Relaxed structures from a DFT study of HfCl4 adsorbed on Si0.5Ge0.5(100)-(2×1), with one H on each dimer atom

They can include metastable forms and reference structures, such as a clean host or a free molecule. Learned potentials proposed many of the starting structures, and made any amorphous part.

A slab (Cl4Ge28H24HfSi28), relaxed in r2SCAN+rVV10 with the first 32 atoms held:
85
Lattice="11.0667 0 0 0 11.0667 0 0 0 32" pbc="T T F"
H 3.598 0.842 5.015
H 9.121 0.841 5.006
H 4.704 1.916 5.021
H 10.257 1.954 5.036
H 0.807 3.582 5.037
H 6.372 3.599 5.017
H 1.93 4.685 5.029
H 7.483 4.721 5.046
H 9.133 6.326 5.044
H 3.584 6.371 5
H 4.724 7.489 5.036
H 10.237 7.505 5.044
H 0.831 9.102 5.049
H 6.342 9.119 5.042
H 1.928 10.234 5.017
H 7.467 10.225 5.018
Ge 2.767 0 5.959
Ge 8.3 0 5.959
Si 0 2.767 5.959
Ge 5.533 2.767 5.959
Ge 2.767 5.533 5.959
Si 8.3 5.533 5.959
Si 0 8.3 5.959
Si 5.533 8.3 5.959
Si 1.383 1.383 7.343
Ge 6.917 1.383 7.343
Si 4.15 4.15 7.343
Ge 9.683 4.15 7.343
Si 1.383 6.917 7.343
Si 6.917 6.917 7.343
Ge 4.15 9.683 7.343
Ge 9.683 9.683 7.343
Si 2.724 2.806 8.673
Si 0.05 5.511 8.704
Ge 5.534 5.533 8.721
Ge 2.752 8.28 8.742
Si 8.259 8.302 8.687
Si 5.551 11.046 8.715
Ge 11.062 0.048 8.76
Ge 8.334 2.74 8.787
Ge 4.115 1.382 9.984
Ge 9.666 6.901 9.987
Si 1.366 4.122 10.135
Si 6.936 4.162 10.06
Si 1.392 9.706 10.055
Si 9.715 1.4 10.233
Ge 4.162 6.919 10.218
Ge 6.911 9.667 10.168
Ge 5.535 2.774 11.361
Si 8.281 5.543 11.359
Ge 11.048 8.333 11.362
Si 2.763 11.06 11.358
Si 0.042 2.757 11.589
Ge 2.728 5.489 11.607
Si 5.539 8.306 11.633
Ge 8.349 11.053 11.64
Si 1.459 1.284 12.842
Si 6.989 6.844 12.839
Si 4.082 9.772 12.824
Ge 6.816 1.413 12.927
Ge 4.22 4.074 12.94
Ge 9.655 4.25 12.855
Ge 1.286 6.985 12.91
Si 9.784 9.609 12.928
Si 4.978 0.449 14.11
Ge 3.265 2.179 14.149
Ge 7.755 3.337 14.088
Si 6.047 5.093 14.108
Si 10.526 6.074 14.136
Ge 8.792 7.784 14.121
Ge 2.282 8.856 14.111
Si 0.532 10.567 14.08
H 5.298 0.03 15.502
H 5.733 5.475 15.515
H 10.871 5.725 15.54
H 0.227 10.936 15.492
H 2.884 2.523 15.593
H 8.15 3.004 15.571
H 8.366 8.12 15.555
H 2.684 8.511 15.553
Cl 8.225 0.083 16.073
Cl 11.023 2.873 16.129
Hf 9.265 1.817 17.218
Cl 7.831 3.229 18.358
Cl 10.358 0.685 18.904

A slab (Cl4Ge28H24HfSi28), relaxed in r2SCAN+rVV10 with the first 32 atoms held:
85
Lattice="11.0667 0 0 0 11.0667 0 0 0 32" pbc="T T F"
H 3.598 0.842 5.015
H 9.121 0.841 5.006
H 4.704 1.916 5.021
H 10.257 1.954 5.036
H 0.807 3.582 5.037
H 6.372 3.599 5.017
H 1.93 4.685 5.029
H 7.483 4.721 5.046
H 9.133 6.326 5.044
H 3.584 6.371 5
H 4.724 7.489 5.036
H 10.237 7.505 5.044
H 0.831 9.102 5.049
H 6.342 9.119 5.042
H 1.928 10.234 5.017
H 7.467 10.225 5.018
Ge 2.767 0 5.959
Ge 8.3 0 5.959
Si 0 2.767 5.959
Ge 5.533 2.767 5.959
Ge 2.767 5.533 5.959
Si 8.3 5.533 5.959
Si 0 8.3 5.959
Si 5.533 8.3 5.959
Si 1.383 1.383 7.343
Ge 6.917 1.383 7.343
Si 4.15 4.15 7.343
Ge 9.683 4.15 7.343
Si 1.383 6.917 7.343
Si 6.917 6.917 7.343
Ge 4.15 9.683 7.343
Ge 9.683 9.683 7.343
Si 2.724 2.807 8.675
Si 0.052 5.51 8.702
Ge 5.533 5.534 8.722
Ge 2.752 8.28 8.741
Si 8.26 8.301 8.688
Si 5.549 11.047 8.715
Ge 11.064 0.047 8.761
Ge 8.333 2.741 8.785
Ge 4.115 1.383 9.986
Ge 9.667 6.896 9.984
Si 1.367 4.125 10.139
Si 6.936 4.164 10.059
Si 1.394 9.702 10.057
Si 9.716 1.403 10.23
Ge 4.158 6.92 10.219
Ge 6.907 9.667 10.167
Ge 5.537 2.774 11.36
Si 8.286 5.54 11.358
Ge 11.056 8.317 11.36
Si 2.766 11.058 11.361
Si 0.032 2.769 11.59
Ge 2.721 5.496 11.616
Si 5.536 8.305 11.634
Ge 8.344 11.061 11.63
Si 1.438 1.277 12.832
Si 6.99 6.841 12.831
Si 4.082 9.769 12.835
Ge 6.835 1.44 12.927
Ge 4.241 4.1 12.938
Ge 9.632 4.241 12.869
Ge 1.283 6.983 12.937
Si 9.782 9.607 12.898
Si 5.014 0.441 14.108
Ge 3.286 2.169 14.078
Si 6.083 5.083 14.11
Si 10.505 6.072 14.14
Ge 8.785 7.798 14.109
Ge 2.273 8.868 14.124
Si 0.511 10.564 14.076
Ge 7.772 3.323 14.163
H 5.338 0.056 15.512
H 5.768 5.5 15.505
H 8.357 8.171 15.535
H 0.162 10.923 15.477
H 2.88 2.51 15.553
H 8.141 2.98 15.611
H 10.81 5.715 15.554
H 2.671 8.549 15.571
Cl 0.028 2.681 16.141
Cl 2.838 5.437 16.087
Hf 1.815 3.69 17.229
Cl 3.263 2.249 18.315
Cl 0.769 4.791 18.963

A slab (Cl4Ge28H24HfSi28), relaxed in r2SCAN+rVV10 with the first 32 atoms held:
85
Lattice="11.0667 0 0 0 11.0667 0 0 0 32" pbc="T T F"
H 3.598 0.842 5.015
H 9.121 0.841 5.006
H 4.704 1.916 5.021
H 10.257 1.954 5.036
H 0.807 3.582 5.037
H 6.372 3.599 5.017
H 1.93 4.685 5.029
H 7.483 4.721 5.046
H 9.133 6.326 5.044
H 3.584 6.371 5
H 4.724 7.489 5.036
H 10.237 7.505 5.044
H 0.831 9.102 5.049
H 6.342 9.119 5.042
H 1.928 10.234 5.017
H 7.467 10.225 5.018
Ge 2.767 0 5.959
Ge 8.3 0 5.959
Si 0 2.767 5.959
Ge 5.533 2.767 5.959
Ge 2.767 5.533 5.959
Si 8.3 5.533 5.959
Si 0 8.3 5.959
Si 5.533 8.3 5.959
Si 1.383 1.383 7.343
Ge 6.917 1.383 7.343
Si 4.15 4.15 7.343
Ge 9.683 4.15 7.343
Si 1.383 6.917 7.343
Si 6.917 6.917 7.343
Ge 4.15 9.683 7.343
Ge 9.683 9.683 7.343
Si 2.725 2.805 8.673
Si 0.051 5.513 8.704
Ge 5.532 5.537 8.72
Ge 2.754 8.278 8.742
Si 8.258 8.302 8.687
Si 5.55 11.045 8.716
Ge 11.065 0.045 8.761
Ge 8.331 2.743 8.787
Ge 4.119 1.384 9.985
Ge 9.662 6.898 9.986
Si 1.372 4.127 10.133
Si 6.931 4.168 10.058
Si 1.399 9.702 10.057
Si 9.714 1.398 10.226
Ge 4.163 6.924 10.225
Ge 6.905 9.661 10.17
Ge 5.532 2.783 11.36
Si 8.274 5.547 11.36
Ge 11.051 8.325 11.359
Si 2.771 11.056 11.361
Si 0.037 2.766 11.572
Ge 2.737 5.488 11.615
Ge 8.337 11.057 11.629
Si 5.542 8.301 11.652
Si 1.458 1.294 12.818
Ge 9.633 4.235 12.839
Si 4.103 9.788 12.849
Ge 6.826 1.438 12.916
Si 6.989 6.836 12.864
Ge 1.272 6.962 12.92
Si 9.775 9.607 12.906
Ge 4.23 4.08 12.955
Si 4.992 0.489 14.115
Ge 3.249 2.189 14.143
Ge 7.792 3.305 14.146
Si 6.086 5.052 14.118
Si 10.507 6.045 14.133
Ge 8.803 7.785 14.124
Ge 2.239 8.887 14.053
Si 0.491 10.608 14.068
H 5.35 0.135 15.514
H 5.774 5.413 15.53
H 10.816 5.643 15.532
H 2.619 8.549 15.537
H 0.175 10.991 15.475
H 2.821 2.51 15.581
H 8.202 2.959 15.585
H 8.419 8.157 15.56
Cl 2.68 5.637 16.111
Cl 5.476 8.394 16.147
Hf 3.674 7.413 17.234
Cl 2.218 8.881 18.275
Cl 4.702 6.355 19.005
